Relaxed structures from a DFT study of gaseous Co(SiH3)(CO)4; name: tetracarbonyl(silyl)cobalt

They can include metastable forms and fragments. An ion may have rearranged or come apart. Learned potentials proposed many of the starting structures.

The neutral form of Co(SiH3)(CO)4 (4 C, 1 Co, 3 H, 4 O and 1 Si atoms, singlet), relaxed in ωB97X-D3(BJ):
13
pbc="F F F"
Co -0.113 -0.324 -0.507
Si 0.311 0.891 1.399
H 1.445 1.831 1.197
H 0.661 0.001 2.537
H -0.874 1.693 1.801
C -0.382 1.307 -1.198
O -0.551 2.346 -1.636
C -1.393 -1.036 0.523
O -2.207 -1.489 1.181
C 1.575 -0.865 -0.255
O 2.651 -1.206 -0.091
C -0.453 -1.275 -2.004
O -0.669 -1.873 -2.946

The cation of Co(SiH3)(CO)4 (4 C, 1 Co, 3 H, 4 O and 1 Si atoms, charge +1, doublet), relaxed in ωB97X-D3(BJ):
13
pbc="F F F"
Co -0.077 -0.478 -0.397
Si 0.392 0.647 1.643
H 1.542 1.549 1.418
H 0.703 -0.43 2.609
H -0.809 1.418 2.031
C -0.391 1.242 -1.256
O -0.56 2.256 -1.711
C -1.726 -0.666 0.458
O -2.734 -0.785 0.947
C 1.79 -0.476 -0.455
O 2.914 -0.478 -0.519
C -0.419 -1.583 -1.932
O -0.625 -2.216 -2.836

The anion of Co(SiH3)(CO)4 (4 C, 1 Co, 3 H, 4 O and 1 Si atoms, charge -1, doublet), relaxed in ωB97X-D3(BJ):
13
pbc="F F F"
Co -0.202 -0.328 -0.45
Si 0.402 1.232 1.114
H 1.22 2.383 0.593
H 1.233 0.718 2.259
H -0.742 1.922 1.81
C -1.037 1.014 -1.297
O -1.537 1.95 -1.754
C -1.012 -1.157 0.877
O -1.503 -1.651 1.801
C 1.528 -0.565 -0.688
O 2.676 -0.676 -0.776
C -0.635 -1.851 -1.729
O -0.391 -2.991 -1.76
